Relaxed crystal structures

YAlN2 (Pmc21), relaxed in HSE06:
{"group": "Pmc2_1", "cell": {"a": 3.447, "b": 6.13, "c": 5.215}, "sites": [["Y", "2a", 0, 0.1878, 0], ["Al", "2b", 0.5, 0.3421, 0.4782], ["N", "2a", 0, 0.1883, 0.5491], ["N", "2b", 0.5, 0.3798, 0.1228]]}

ScGaN2 (Pmc21), relaxed in HSE06:
{"group": "Pmc2_1", "cell": {"a": 3.358, "b": 5.899, "c": 5.154}, "sites": [["Sc", "2a", 0, 0.1762, 0], ["Ga", "2b", 0.5, 0.3367, 0.4896], ["N", "2a", 0, 0.1741, 0.5877], ["N", "2b", 0.5, 0.3531, 0.1117]]}

YGaN2 (Pmc21), relaxed in HSE06:
{"group": "Pmc2_1", "cell": {"a": 3.514, "b": 6.254, "c": 5.23}, "sites": [["Y", "2a", 0, 0.1861, 0], ["Ga", "2b", 0.5, 0.3399, 0.4799], ["N", "2a", 0, 0.1803, 0.5536], ["N", "2b", 0.5, 0.3736, 0.1118]]}

ScInN2 (Pmc21), relaxed in HSE06:
{"group": "Pmc2_1", "cell": {"a": 3.54, "b": 6.096, "c": 5.502}, "sites": [["Sc", "2a", 0, 0.1701, 0], ["In", "2b", 0.5, 0.3299, 0.4988], ["N", "2a", 0, 0.1568, 0.6181], ["N", "2b", 0.5, 0.3298, 0.1034]]}
